Relaxed point defects in Zr3O3N2 (Cmcm)

Each is one defect in a periodic cell, named by the atoms that it adds and removes. Nearby atoms may have rearranged, and its site needn't be the most stable one. Unless it was free, the lattice is the bulk crystal's, which may come from another functional.

Ti in place of one Zr atom (N20O30TiZr29, charge -1, atomic moments summing to 0.9 μB), loosely relaxed in r2SCAN:
80
Lattice="0 -10.6426 0 0 0 10.6463 -10.1207 -5.3213 0" pbc="T T T"
Zr -8.116 -12.185 0.647
Zr -4.044 -12.172 0.606
Zr -1.998 -6.865 0.649
Zr -10.118 -6.815 0.619
Zr -6.068 -6.848 0.607
N -6.066 -12.787 0.827
N -8.092 -7.464 0.829
N -4.049 -7.466 0.828
N -2.021 -2.14 0.83
N -10.117 -12.797 0.895
O -10.114 -15.507 1.235
O -8.092 -10.175 1.229
O -4.044 -10.181 1.22
O -6.063 -4.859 1.22
O -2.013 -4.855 1.229
O -10.118 -7.938 2.649
Ti -10.116 -13.931 2.677
O -8.076 -13.256 2.657
Zr -8.092 -8.602 2.65
Zr -4.018 -8.613 2.653
O -6.067 -7.943 2.654
O -2.038 -7.934 2.656
Zr -6.098 -3.292 2.652
Zr -2.026 -3.281 2.65
O -4.047 -2.624 2.654
O -10.112 -15.467 4.039
O -8.094 -10.172 4.078
O -4.045 -10.18 4.086
O -6.063 -4.859 4.087
O -2.018 -4.85 4.078
N -10.118 -12.788 4.457
N -6.067 -12.787 4.48
N -8.094 -7.455 4.471
N -4.048 -7.466 4.479
N -2.02 -2.134 4.472
Zr -8.118 -12.179 4.664
Zr -4.048 -12.17 4.699
Zr -1.998 -6.858 4.665
Zr -10.117 -6.812 4.678
Zr -6.067 -6.849 4.7
Zr -10.118 -14.419 5.879
Zr -8.104 -9.116 5.925
Zr -4.039 -9.11 5.928
Zr -6.077 -3.791 5.928
Zr -2.012 -3.796 5.926
N -10.118 -8.487 6.149
N -8.092 -13.816 6.153
N -6.073 -8.503 6.159
N -2.023 -8.496 6.154
N -4.042 -3.18 6.157
O -8.111 -11.103 6.541
O -4.052 -11.106 6.547
O -6.072 -5.785 6.548
O -2.009 -5.783 6.539
O -0.002 -0.452 6.523
O -10.118 -13.319 7.972
O -6.075 -13.331 7.979
Zr -8.111 -12.666 7.98
Zr -4.044 -12.675 7.978
O -8.096 -8.007 7.975
O -4.041 -8.011 7.98
Zr -6.067 -7.356 7.976
Zr -10.116 -7.341 7.975
Zr -2.002 -7.345 7.981
O -2.019 -2.687 7.974
O -8.117 -11.108 9.42
O -4.049 -11.106 9.405
O -6.075 -5.785 9.405
O -2.007 -5.787 9.419
O -0.002 -0.457 9.403
N -8.1 -13.816 9.809
N -10.119 -8.499 9.788
N -6.072 -8.505 9.795
N -2.015 -8.495 9.808
N -4.044 -3.182 9.795
Zr -8.103 -9.119 10.026
Zr -4.037 -9.108 10.027
Zr -6.079 -3.789 10.026
Zr -2.014 -3.8 10.026
Zr -10.118 -14.442 10.098

Ti in place of one Zr atom (N20O30TiZr29, charge +1, atomic moments summing to 0.9 μB), loosely relaxed in r2SCAN:
80
Lattice="0 -10.6426 0 0 0 10.6463 -10.1207 -5.3213 0" pbc="T T T"
Zr -8.068 -12.257 0.646
Zr -4.05 -12.188 0.627
Zr -6.068 -6.865 0.627
Zr -2.046 -6.935 0.643
Zr 0 -1.646 0.558
N -6.097 -12.801 0.83
N -8.091 -7.483 0.835
N -4.021 -7.482 0.83
N -2.028 -2.161 0.836
N -0.003 -7.864 0.905
O -10.118 -14.712 1.135
O -8.166 -10.236 1.239
O -4.041 -10.196 1.224
O -6.073 -4.872 1.224
O -1.958 -4.915 1.24
O -6.061 -7.967 2.647
O -10.119 -7.936 2.64
O -4.058 -2.649 2.648
O -8.103 -13.21 2.707
Zr -8.092 -8.629 2.666
Zr -4.016 -8.632 2.679
O -2.012 -7.905 2.704
Zr -6.106 -3.306 2.682
Zr -2.03 -3.306 2.666
Ti -0.017 -8.506 2.957
O -10.114 -15.424 4.041
O -8.082 -10.172 4.092
O -4.04 -10.187 4.09
O -6.074 -4.864 4.092
O -2.028 -4.848 4.092
N -6.048 -12.8 4.493
N -8.108 -7.453 4.461
N -4.068 -7.481 4.491
N -2.01 -2.132 4.462
N 0 -7.376 4.6
Zr -8.069 -12.163 4.692
Zr -4.042 -12.174 4.703
Zr -6.076 -6.851 4.701
Zr -10.119 -6.813 4.69
Zr -2.045 -6.839 4.695
Zr -10.117 -14.379 5.94
Zr -8.092 -9.11 5.927
Zr -4.059 -9.125 5.938
Zr -6.06 -3.804 5.942
Zr -2.024 -3.789 5.929
N -8.075 -13.821 6.173
N -10.119 -8.463 6.152
N -6.09 -8.501 6.163
N -2.044 -8.502 6.176
N -4.028 -3.181 6.162
O -8.039 -11.079 6.556
O -4.048 -11.118 6.556
O -6.078 -5.795 6.556
O -2.085 -5.76 6.554
O -0.005 -0.435 6.561
O -10.12 -13.263 7.927
Zr -10.119 -7.362 7.938
O -6.04 -13.336 7.977
Zr -4.026 -12.683 7.98
Zr -8.031 -12.638 7.953
O -8.116 -8.036 8.003
O -4.08 -8.012 7.979
Zr -6.089 -7.36 7.978
Zr -2.086 -7.318 7.954
O -2.003 -2.717 8.001
O -8.137 -11.138 9.448
O -4.041 -11.133 9.418
O -6.082 -5.81 9.418
O -1.978 -5.818 9.45
O -0.002 -0.482 9.482
Zr -10.118 -14.448 9.725
N -8.084 -13.832 9.744
N -2.036 -8.512 9.741
N -6.074 -8.528 9.816
N -4.047 -3.208 9.815
N -0.001 -3.169 9.846
Zr -8.068 -9.163 10.042
Zr -4.048 -9.151 10.012
Zr -6.074 -3.829 10.014
Zr -2.053 -3.843 10.044

Ti in place of one Zr atom (N20O30TiZr29, charge +3, atomic moments summing to 0.8 μB), loosely relaxed in r2SCAN:
80
Lattice="0 -10.6426 0 0 0 10.6463 -10.1207 -5.3213 0" pbc="T T T"
Zr -8.004 -12.225 0.647
Zr -4.029 -12.174 0.632
Zr -6.09 -6.853 0.631
Zr 0.001 -1.666 0.558
Zr -2.117 -6.901 0.65
N -6.098 -12.774 0.844
N -8.09 -7.484 0.838
N -4.022 -7.454 0.844
N -2.029 -2.163 0.84
N -10.119 -13.353 0.935
O -10.112 -14.751 1.189
O -8.161 -10.232 1.241
O -4.042 -10.179 1.223
O -6.069 -4.857 1.223
O -1.951 -4.91 1.244
O -6.055 -7.973 2.649
O -10.119 -7.932 2.648
O -4.064 -2.65 2.648
O -8.175 -13.247 2.69
Zr -8.093 -8.63 2.671
Zr -4.038 -8.643 2.694
O -1.944 -7.93 2.693
Zr -6.083 -3.32 2.693
Zr -2.026 -3.308 2.671
Ti -0.003 -8.477 3.022
O -10.119 -15.385 4.026
O -8.082 -10.168 4.102
O -4.033 -10.178 4.098
O -6.074 -4.855 4.097
O -2.028 -4.847 4.103
N -6.067 -12.788 4.475
N -4.053 -7.467 4.476
N -8.103 -7.446 4.466
N 0.001 -7.397 4.517
N -2.016 -2.125 4.466
Zr -4.04 -12.169 4.702
Zr -8.029 -12.138 4.713
Zr -10.119 -6.83 4.689
Zr -6.079 -6.846 4.703
Zr -2.091 -6.816 4.715
Zr -8.086 -9.094 5.935
Zr -2.032 -3.773 5.934
Zr -4.055 -9.129 5.954
Zr 0.001 -9.086 5.973
Zr -6.063 -3.807 5.954
N 0.001 -3.13 6.143
N -8.094 -13.799 6.163
N -6.073 -8.491 6.16
N -2.026 -8.478 6.163
N -4.045 -3.17 6.159
O -8.046 -11.076 6.559
O -4.048 -11.11 6.558
O -6.082 -5.789 6.559
O -2.081 -5.756 6.562
O -0.003 -0.428 6.555
O 0.001 -7.963 7.928
Zr -10.119 -7.37 7.941
O -6.059 -13.342 7.99
Zr -4.033 -12.673 7.981
Zr -8.027 -12.622 7.958
O -8.107 -8.037 8.002
O -4.058 -8.024 7.994
Zr -6.084 -7.354 7.981
Zr -2.087 -7.301 7.961
O -2.012 -2.716 8
O -4.024 -11.122 9.422
O -6.098 -5.802 9.422
O -8.111 -11.136 9.454
O -2.029 -5.815 9.455
O 0 -0.491 9.482
Zr -10.115 -14.47 9.68
N -8.112 -13.816 9.784
N -6.061 -8.52 9.826
N -2.001 -8.494 9.791
N -4.06 -3.194 9.825
N -0.002 -3.178 9.84
Zr -8.064 -9.157 10.036
Zr -4.054 -9.153 10.009
Zr -6.064 -3.833 10.01
Zr -2.059 -3.835 10.039

Ti in place of one Zr atom (N40O60TiZr59), relaxed in r2SCAN:
160
Lattice="8.0965 10.6426 0 -8.0965 0 -10.6463 -4.0483 10.6426 10.6463" pbc="T T T"
N -2.023 8.504 -9.805
O 0 11.116 -9.399
Zr -8.096 2.047 -8.001
O -6.079 2.707 -7.985
Zr -2.014 7.364 -7.978
O -4.044 8.013 -7.979
O 0 8.044 -7.984
O -6.091 5.776 -6.553
O -4.034 11.107 -6.551
O -2.014 5.796 -6.547
O -0.003 11.178 -6.508
N -6.072 8.495 -6.158
N -2.019 8.519 -6.158
N -8.095 3.141 -6.135
N -4.068 3.178 -6.148
Zr -6.087 3.783 -5.923
Zr -2.034 3.8 -5.932
Zr -4.047 9.117 -5.936
Zr -0.001 9.173 -5.903
Zr -2.008 14.425 -5.924
Ti -0.002 12.207 -4.839
Zr -4.082 1.524 -4.703
Zr -6.071 6.84 -4.706
Zr -2.015 6.865 -4.702
Zr -4.013 12.161 -4.701
N -2.042 2.138 -4.485
N -8.096 7.457 -4.478
N -4.045 7.46 -4.48
N -0.001 7.52 -4.476
N -1.928 12.732 -4.498
N 1.931 12.735 -4.5
O -6.072 4.842 -4.09
O -2.02 4.866 -4.09
O -4.052 10.178 -4.09
O 4.052 10.183 -4.091
O -0.001 10.289 -4.103
O -2.026 15.484 -4.09
O -4.073 2.614 -2.68
Zr -2.042 3.291 -2.669
O -10.121 7.946 -2.659
O -6.074 7.944 -2.659
O -2.021 7.983 -2.662
O 2.02 7.985 -2.662
Zr -8.096 8.61 -2.658
Zr -4.05 8.615 -2.658
Zr 4.05 8.618 -2.659
Zr -0.001 8.689 -2.672
O -4.024 13.251 -2.678
Zr -6.054 13.925 -2.664
Zr -1.983 13.914 -2.66
Zr 1.982 13.914 -2.663
O -0.001 13.3 -2.603
O -6.077 4.851 -1.231
O -2.029 4.866 -1.238
O 2.018 4.868 -1.235
O -8.096 10.181 -1.229
O -4.053 10.179 -1.226
O -0.001 10.2 -1.211
O 4.051 10.181 -1.226
O -6.066 15.5 -1.232
O -2.018 15.495 -1.229
N 0 7.497 -0.855
N -2.028 2.15 -0.846
N -8.095 7.463 -0.835
N -4.044 7.465 -0.839
N 4.045 7.466 -0.84
N -6.068 12.787 -0.841
N -2.029 12.787 -0.822
N 2.031 12.786 -0.824
N -4.048 18.11 -0.837
Zr -0.003 1.535 -0.62
Zr -6.069 6.843 -0.614
Zr -2.013 6.862 -0.623
Zr 2.014 6.863 -0.622
Zr -8.095 12.173 -0.618
Zr -4.044 12.167 -0.609
Zr 0 12.182 -0.612
Zr 4.047 12.169 -0.613
Zr -6.074 17.491 -0.613
Zr -2.024 17.486 -0.612
Zr -2.028 3.808 0.608
Zr 2.026 3.807 0.608
Zr -8.096 9.119 0.618
Zr -4.049 9.117 0.621
Zr 0 9.129 0.627
Zr 4.05 9.118 0.62
Zr -6.071 14.444 0.616
Zr -2.025 14.445 0.624
Zr 2.027 14.442 0.621
Zr -4.048 19.763 0.616
N -0.001 3.189 0.835
N -6.073 8.5 0.845
N -2.023 8.506 0.846
N 2.025 8.506 0.847
N -8.098 13.827 0.839
N -4.051 13.825 0.849
N 4.054 13.825 0.846
N -2.024 19.149 0.84
N 0.002 13.834 0.855
O -2.009 5.793 1.225
O 2.014 5.793 1.226
O -8.099 11.113 1.233
O -4.049 11.108 1.24
O 4.057 11.111 1.237
O -6.068 16.433 1.236
O -2.033 16.436 1.239
O 2.032 16.431 1.235
O 0.002 11.114 1.25
Zr -6.072 7.352 2.667
Zr -2.02 7.35 2.664
Zr 2.024 7.35 2.665
O -4.046 8.012 2.667
O 0.002 8.017 2.668
Zr -8.102 12.679 2.663
Zr -4.051 12.679 2.669
Zr 0.003 12.68 2.671
Zr 4.058 12.676 2.667
O -6.081 13.343 2.671
O -2.025 13.341 2.674
O 2.036 13.337 2.675
O 6.083 13.352 2.664
Zr -2.034 18.011 2.669
O -0.002 18.66 2.667
O -2.001 5.775 4.094
O -8.108 11.112 4.093
O -4.049 11.11 4.098
O 0.003 11.108 4.102
O -2.039 16.443 4.099
O 2.031 16.424 4.096
N -6.071 8.501 4.488
N -2.023 8.497 4.488
N -4.055 13.83 4.491
N 0.005 13.831 4.497
N 4.071 13.815 4.504
N -2.03 19.167 4.489
Zr -4.047 9.117 4.712
Zr 0.001 9.116 4.714
Zr -2.026 14.448 4.713
Zr 2.035 14.432 4.716
Zr -0.001 19.764 4.709
Zr -2.022 6.84 5.94
Zr -4.055 12.175 5.943
Zr 0.005 12.172 5.945
Zr -2.033 17.511 5.944
Zr 2.024 17.489 5.941
N -2.026 12.79 6.165
N 2.043 12.77 6.164
N -0.003 18.108 6.165
N 4.05 18.103 6.167
O -4.048 10.182 6.559
O -0.001 10.179 6.561
O -2.039 15.515 6.557
O 2.032 15.496 6.558
O -4.056 13.279 7.983
O 0.005 13.28 7.983
Zr -2.025 13.942 7.981
O 2.026 18.593 7.986
Zr 4.05 19.256 7.986
O -4.05 10.186 9.419
N -2.025 12.791 9.801

Lu in place of one Zr atom (LuN20O30Zr29, charge +1), loosely relaxed in r2SCAN:
80
Lattice="0 -10.6426 0 0 0 10.6463 -10.1207 -5.3213 0" pbc="T T T"
Zr -4.074 -12.167 0.618
Zr -10.107 -6.85 0.605
Zr -6.069 -6.839 0.585
Zr -2.012 -6.841 0.59
Zr -8.149 -12.177 0.652
N -8.082 -7.475 0.824
N -4.048 -7.452 0.788
N -2.033 -2.107 0.815
N -6.118 -12.784 0.891
N -0.019 -7.503 0.902
O -8.078 -10.187 1.238
O -4.036 -10.16 1.189
O -2.061 -4.848 1.217
O -0.135 -10.183 1.277
O -6.086 -4.859 1.25
Zr -8.106 -8.646 2.648
Zr -4.095 -8.611 2.591
O -10.114 -7.954 2.638
O -6.094 -7.952 2.625
O -2.094 -7.878 2.618
Zr -2.035 -3.228 2.623
Zr -6.097 -3.278 2.673
O -4.073 -2.615 2.66
Zr -0.119 -8.719 2.76
O -8.236 -13.264 2.85
O -1.957 -4.743 4.048
O -9.907 -15.602 4.077
O -8.158 -10.234 4.1
O -4.034 -10.148 4.053
O -6.028 -4.833 4.108
N -4.145 -7.445 4.432
N -6.064 -12.724 4.484
N -8.095 -7.526 4.484
N -2.023 -2.106 4.464
Zr -2.272 -6.654 4.552
Zr -4.013 -12.125 4.71
Zr -10.113 -6.891 4.688
Zr -6.136 -6.829 4.684
Zr -7.994 -12.209 4.773
N -0.541 -7.753 4.821
N -1.704 -8.276 5.832
Zr -8.098 -9.159 5.933
Zr -4.055 -9.072 5.872
Zr -6.009 -3.808 5.972
Zr -2.026 -3.756 5.956
N -6.032 -8.536 6.138
Lu -9.912 -14.652 6.154
N -7.957 -13.781 6.194
N -10.11 -8.61 6.18
N -4.04 -3.105 6.161
O -3.966 -11.04 6.542
O -6.114 -5.801 6.545
O -2.281 -5.721 6.498
O -8.021 -11.114 6.597
O -0.106 -0.679 6.582
O -3.918 -8.032 7.831
Zr -1.921 -7.258 7.923
O -10.072 -13.316 8.037
O -6.034 -13.332 8.034
Zr -8.043 -12.66 8.033
Zr -4.03 -12.64 7.999
O -8.058 -8.044 7.975
Zr -10.097 -7.445 8.002
Zr -6.036 -7.374 7.96
O -2.027 -2.726 8
O -4.055 -11.098 9.41
O -10.072 -5.793 9.422
O -6.05 -5.782 9.393
O -1.926 -5.766 9.357
O -8.113 -11.121 9.463
N -2.007 -8.456 9.744
N -8.097 -13.833 9.847
N -10.108 -8.536 9.845
N -6.03 -8.502 9.756
N -4.056 -3.158 9.827
Zr -8.069 -9.12 10.033
Zr -4.005 -9.108 9.986
Zr -2.031 -3.783 10.035
Zr -0.009 -9.116 10.059
Zr -6.076 -3.799 10.051

Lu in place of one Zr atom (LuN20O30Zr29, charge +3), loosely relaxed in r2SCAN:
80
Lattice="0 -10.6426 0 0 0 10.6463 -10.1207 -5.3213 0" pbc="T T T"
Zr -8.13 -12.167 0.626
Zr -4.081 -12.162 0.621
Zr -10.089 -6.88 0.577
Zr -6.06 -6.84 0.609
Zr -2.011 -6.838 0.654
N -8.069 -7.482 0.817
N -4.024 -7.458 0.843
N -2.032 -2.097 0.804
N -6.125 -12.794 0.877
N -0.008 -7.521 0.871
O -8.077 -10.192 1.229
O -4.044 -10.162 1.21
O -0.039 -10.194 1.228
O -6.077 -4.859 1.243
O -2.034 -4.844 1.237
Zr -0.043 -8.783 2.607
Zr -8.109 -8.65 2.637
Zr -4.104 -8.644 2.618
O -6.089 -7.962 2.64
O -10.113 -7.937 2.627
Zr -2.03 -3.204 2.613
O -4.061 -2.593 2.645
O -2.027 -7.908 2.705
Zr -6.058 -3.296 2.651
O -8.223 -13.278 2.85
O -2.123 -4.716 4.042
O -9.982 -15.537 4.104
O -8.184 -10.231 4.085
O -4.031 -10.146 4.091
O -6.002 -4.838 4.106
N -6.011 -12.726 4.465
N -8.111 -7.518 4.475
N -4.169 -7.474 4.479
Zr -2.38 -6.597 4.52
N -2.011 -2.113 4.476
Zr -7.887 -12.19 4.729
Zr -3.985 -12.119 4.716
Zr -10.119 -6.886 4.676
Zr -6.176 -6.815 4.675
N -0.652 -7.77 4.929
N -1.535 -8.236 5.732
Zr -8.142 -9.165 5.925
Zr -4.212 -9.092 5.931
Zr -5.984 -3.812 5.974
Zr -2.039 -3.761 5.968
Lu -9.806 -14.707 6.177
N -7.936 -13.751 6.156
N -6.095 -8.542 6.155
N -0.013 -3.287 6.168
N -4.033 -3.107 6.171
O -6.149 -5.799 6.539
O -2.213 -5.787 6.47
O -8.016 -11.109 6.567
O -3.974 -11.044 6.562
O -0.028 -0.7 6.58
O -3.921 -8.014 7.812
O -10.118 -13.299 7.985
O -6.036 -13.327 8.023
Zr -8.028 -12.635 8.008
Zr -4.032 -12.637 8.009
O -8.069 -8.054 7.988
Zr -10.107 -7.463 8.007
Zr -6.076 -7.347 7.988
O -2.03 -2.744 8.007
Zr -1.962 -7.204 8.067
O -8.098 -11.119 9.442
O -4.056 -11.091 9.419
O -10.091 -5.798 9.397
O -6.051 -5.785 9.4
O -1.979 -5.762 9.405
N -8.106 -13.828 9.801
N -6.015 -8.489 9.768
N -2.016 -8.443 9.772
N -4.064 -3.155 9.833
N -10.105 -8.547 9.851
Zr -10.114 -14.441 9.988
Zr -8.058 -9.126 10.025
Zr -4.016 -9.119 10.013
Zr -6.079 -3.801 10.033
Zr -2.043 -3.756 10.06

Lu in place of one Zr atom (LuN40O60Zr59, charge -1), relaxed in r2SCAN:
160
Lattice="8.0965 10.6426 0 -8.0965 0 -10.6463 -4.0483 10.6426 10.6463" pbc="T T T"
N -2.025 8.501 -9.809
O 0.003 11.1 -9.443
Zr -8.096 2.019 -7.957
O -6.062 2.68 -7.996
Zr -2.025 7.349 -7.988
O -4.047 8.017 -7.99
O -6.052 5.8 -6.556
O -2.028 5.779 -6.564
O -4.051 11.104 -6.56
O 0.003 11.056 -6.626
N -8.097 3.232 -6.212
N -4.032 3.181 -6.18
N -6.074 8.512 -6.17
N -2.029 8.489 -6.166
Zr -6.081 3.792 -5.938
Zr -2.024 3.79 -5.943
Zr -4.048 9.119 -5.94
Zr 0 9.117 -5.944
Zr -2.017 14.436 -5.939
Zr -4.045 1.531 -4.706
Zr -2.025 6.834 -4.713
Zr -6.069 6.852 -4.714
Lu 0 12.136 -4.667
Zr -4.052 12.177 -4.71
N -2.01 2.147 -4.482
N 0.001 7.404 -4.486
N -8.097 7.468 -4.488
N -4.049 7.464 -4.485
N -2.091 12.832 -4.479
N 2.09 12.831 -4.478
O -2.035 4.85 -4.094
O -6.081 4.878 -4.087
O -0.002 10.08 -4.088
O -4.046 10.175 -4.092
O 4.044 10.171 -4.091
O -2.019 15.521 -4.089
Zr -2.019 3.287 -2.658
O -2.029 7.926 -2.662
O 2.028 7.925 -2.663
O -10.121 7.952 -2.663
O -6.073 7.952 -2.661
Zr -8.096 8.611 -2.666
Zr -4.046 8.608 -2.666
Zr 0 8.577 -2.676
Zr 4.046 8.605 -2.665
Zr -6.078 13.935 -2.664
Zr -2.03 13.94 -2.676
Zr 2.03 13.94 -2.674
O -4.029 2.63 -2.644
O -4.07 13.276 -2.645
O -0.001 13.316 -2.615
O -6.057 4.865 -1.224
O -2.019 4.854 -1.23
O 2.025 4.852 -1.233
O -8.098 10.177 -1.236
O -4.05 10.177 -1.235
O -0.001 10.169 -1.239
O 4.049 10.175 -1.237
O -6.08 15.501 -1.233
O -2.043 15.508 -1.226
N -2.018 2.137 -0.836
N 0.001 7.444 -0.823
N -8.096 7.46 -0.845
N -4.048 7.462 -0.84
N 4.049 7.459 -0.841
N -6.078 12.784 -0.84
N -2.032 12.779 -0.841
N 2.03 12.78 -0.839
N -4.049 18.101 -0.846
Zr 0.003 1.523 -0.615
Zr -6.07 6.847 -0.616
Zr -2.023 6.839 -0.612
Zr 2.025 6.838 -0.612
Zr -8.096 12.167 -0.614
Zr -4.052 12.17 -0.621
Zr 0 12.17 -0.633
Zr 4.051 12.169 -0.618
Zr -6.073 17.49 -0.616
Zr -2.026 17.49 -0.616
Zr -2.017 3.788 0.621
Zr 2.02 3.789 0.621
Zr -8.096 9.114 0.611
Zr -4.048 9.116 0.611
Zr -0.001 9.116 0.605
Zr 4.047 9.116 0.611
Zr -6.076 14.434 0.614
Zr -2.026 14.434 0.605
Zr 2.026 14.434 0.609
Zr -4.048 19.761 0.613
N 0.003 3.176 0.833
N -6.072 8.504 0.839
N -2.026 8.501 0.837
N 2.024 8.5 0.835
N -8.096 13.82 0.838
N -4.051 13.822 0.836
N -0.002 13.822 0.83
N 4.049 13.822 0.835
N -2.023 19.145 0.839
O -2.029 5.782 1.237
O 2.031 5.782 1.235
O -8.09 11.1 1.227
O -4.049 11.105 1.229
O 0 11.104 1.225
O 4.045 11.101 1.227
O -6.073 16.425 1.227
O -2.019 16.426 1.229
O 2.023 16.429 1.234
Zr -0.001 12.672 2.648
O 6.064 13.321 2.65
O -4.048 18.636 2.648
Zr -6.075 7.355 2.658
Zr -2.025 7.354 2.661
Zr 2.026 7.354 2.662
O -4.05 8.016 2.658
O 0.001 8.012 2.661
Zr -8.096 12.671 2.663
Zr -4.048 12.673 2.655
Zr 4.047 12.673 2.659
O -6.066 13.331 2.653
O -2.024 13.332 2.654
O 2.017 13.333 2.651
Zr -2.024 17.99 2.658
O 0 18.658 2.656
O -2.044 5.801 4.091
O -8.092 11.101 4.087
O -4.049 11.106 4.087
O 0.001 11.107 4.085
O -2.013 16.418 4.083
O 2.019 16.432 4.088
N -6.072 8.503 4.479
N -2.025 8.512 4.476
N -4.043 13.818 4.476
N -0.004 13.817 4.472
N 4.03 13.828 4.463
N -2.019 19.129 4.481
Zr -4.049 9.118 4.704
Zr 0 9.12 4.703
Zr -2.022 14.431 4.702
Zr 2.021 14.439 4.699
Zr -0.002 19.759 4.708
Zr -2.026 6.852 5.932
Zr -4.047 12.168 5.936
Zr 0 12.169 5.932
Zr -2.021 17.474 5.933
Zr 2.022 17.491 5.935
N -2.023 12.78 6.161
N 2.01 12.797 6.161
N 0.003 18.102 6.162
N 4.045 18.108 6.159
O -4.049 10.178 6.551
O 0.001 10.18 6.552
O -2.01 15.488 6.551
O 2.02 15.504 6.552
O -4.043 13.269 7.981
O -0.003 13.264 7.985
Zr -2.022 13.927 7.986
O 2.024 18.591 7.983
Zr 4.048 19.253 7.983
O -4.048 10.174 9.403
N -2.02 12.78 9.807

Lu in place of one Zr atom (LuN40O60Zr59, atomic moments summing to 0.8 μB), loosely relaxed in r2SCAN:
160
Lattice="8.0965 10.6426 0 -8.0965 0 -10.6463 -4.0483 10.6426 10.6463" pbc="T T T"
N -2.025 8.5 -9.808
O 0.005 11.104 -9.441
Zr -8.093 2.005 -7.967
O -6.066 2.681 -7.987
Zr -2.023 7.349 -7.987
O -4.047 8.016 -7.99
O 0.001 7.999 -7.995
O -6.054 5.795 -6.556
O -2.025 5.779 -6.561
O -4.062 11.104 -6.56
O 0.003 11.067 -6.616
N -8.093 3.23 -6.191
N -4.036 3.182 -6.173
N -6.072 8.505 -6.166
N -2.026 8.489 -6.165
Zr -6.071 3.8 -5.957
Zr -2.018 14.445 -5.958
Zr -2.014 3.799 -5.943
Zr -4.046 9.11 -5.943
Zr 0.001 9.122 -5.942
Zr -4.023 1.512 -4.716
Zr -6.069 6.85 -4.709
Zr -2.023 6.838 -4.71
Zr -4.071 12.156 -4.711
Lu -0.003 12.153 -4.654
N -2.013 2.141 -4.486
N 0.002 7.412 -4.486
N -8.096 7.464 -4.485
N -4.049 7.462 -4.485
N -2.088 12.818 -4.491
N 2.087 12.819 -4.493
O -2.029 4.847 -4.095
O -6.06 4.864 -4.095
O -0.002 10.094 -4.085
O -4.045 10.174 -4.094
O 4.048 10.171 -4.095
O -2.035 15.506 -4.098
O -4.038 2.625 -2.661
Zr -2.019 3.291 -2.659
O -10.12 7.949 -2.662
O -6.071 7.949 -2.661
O -2.027 7.927 -2.662
O 2.029 7.926 -2.662
Zr -8.095 8.61 -2.663
Zr -4.044 8.605 -2.664
Zr 0.002 8.584 -2.677
Zr 4.046 8.604 -2.663
O -4.062 13.274 -2.657
Zr -6.076 13.938 -2.658
Zr -2.033 13.949 -2.658
Zr 2.032 13.95 -2.659
O 0.001 13.312 -2.629
O -6.064 4.861 -1.225
O -2.018 4.852 -1.231
O 2.026 4.851 -1.232
O -8.097 10.177 -1.233
O -4.048 10.178 -1.236
O 0 10.174 -1.235
O 4.047 10.177 -1.235
O -6.078 15.498 -1.232
O -2.036 15.505 -1.227
N -2.021 2.138 -0.841
N 0.002 7.448 -0.824
N -8.095 7.462 -0.841
N -4.047 7.462 -0.84
N 4.05 7.461 -0.84
N -6.076 12.784 -0.841
N -2.028 12.784 -0.843
N 2.03 12.786 -0.84
N -4.048 18.103 -0.843
Zr 0.004 1.522 -0.62
Zr -6.069 6.85 -0.614
Zr -2.02 6.842 -0.614
Zr 2.024 6.841 -0.613
Zr -8.097 12.166 -0.618
Zr -4.05 12.168 -0.62
Zr 0.001 12.167 -0.627
Zr 4.051 12.168 -0.62
Zr -6.071 17.49 -0.616
Zr -2.025 17.493 -0.615
Zr -2.015 3.791 0.619
Zr 2.019 3.792 0.618
Zr -8.096 9.114 0.614
Zr -4.047 9.116 0.612
Zr 0.001 9.115 0.608
Zr 4.048 9.114 0.612
Zr -6.075 14.437 0.617
Zr -2.026 14.438 0.615
Zr 2.028 14.437 0.619
Zr -4.048 19.759 0.615
N 0.002 3.173 0.835
N -6.072 8.502 0.839
N -2.025 8.502 0.837
N 2.026 8.501 0.837
N -8.098 13.818 0.84
N -4.05 13.821 0.839
N 0.001 13.823 0.836
N 4.052 13.82 0.84
N -2.023 19.143 0.839
O -2.024 5.781 1.235
O 2.029 5.781 1.235
O -8.094 11.105 1.23
O -4.048 11.106 1.228
O 0.002 11.107 1.227
O 4.052 11.106 1.229
O -6.072 16.425 1.228
O -2.02 16.426 1.23
O 2.026 16.428 1.234
Zr -6.071 7.354 2.66
Zr -2.023 7.356 2.659
Zr 2.025 7.354 2.66
O -4.048 8.018 2.659
O 0.001 8.015 2.661
Zr -8.095 12.665 2.655
Zr -4.047 12.669 2.656
Zr 0.001 12.668 2.653
Zr 4.051 12.666 2.656
O -6.069 13.332 2.66
O -2.023 13.331 2.657
O 2.026 13.336 2.662
O 6.071 13.33 2.663
Zr -2.024 17.99 2.66
O 0.002 18.656 2.657
O -2.038 5.795 4.089
O -8.079 11.1 4.086
O -4.048 11.106 4.089
O 0.003 11.107 4.09
O -2.015 16.418 4.085
O 2.02 16.43 4.091
N -6.071 8.501 4.481
N -2.023 8.505 4.481
N -4.044 13.819 4.479
N -0.001 13.82 4.477
N 4.04 13.831 4.475
N -2.02 19.13 4.482
Zr -4.048 9.116 4.704
Zr 0.001 9.116 4.704
Zr -2.021 14.434 4.7
Zr 2.013 14.447 4.707
Zr -0.002 19.749 4.705
Zr -2.025 6.851 5.937
Zr -4.042 12.163 5.937
Zr -0.002 12.165 5.937
Zr -2.022 17.476 5.936
Zr 2.025 17.493 5.939
N -2.022 12.779 6.159
N 2.014 12.792 6.161
N 0.004 18.101 6.163
N 4.048 18.108 6.161
O -2.012 15.487 6.549
O -4.048 10.178 6.552
O 0.003 10.179 6.553
O 2.019 15.502 6.554
O -4.044 13.27 7.979
O -0.002 13.266 7.983
Zr -2.022 13.932 7.987
O 2.024 18.59 7.984
Zr 4.049 19.253 7.984
O -4.047 10.175 9.406
N -2.021 12.781 9.804
